Relaxed structures from a DFT study of gaseous InH(OH); name: hydrido(hydroxo)indium

They can include metastable forms and fragments. An ion may have rearranged or come apart. Learned potentials proposed many of the starting structures.

The neutral form of InH(OH) (2 H, 1 In and 1 O atoms, doublet), relaxed in ωB97X-D3(BJ):
4
pbc="F F F"
In -0.58 0.029 -0.744
H -1.618 1.395 -0.37
O 0.809 -0.34 0.648
H 1.389 -1.084 0.467

The cation of InH(OH) (2 H, 1 In and 1 O atoms, charge +1, singlet), relaxed in ωB97X-D3(BJ):
4
pbc="F F F"
In 0.301 -0.307 -0.525
H 1.061 -0.849 -1.87
O -0.589 0.12 1.076
H -0.773 1.036 1.319

The anion of InH(OH) (2 H, 1 In and 1 O atoms, charge -1, singlet), relaxed in ωB97X-D3(BJ):
4
pbc="F F F"
In 1.256 0.301 -0.277
H -0.177 1.454 -0.847
O -0.099 -1.057 0.63
H -0.98 -0.699 0.495
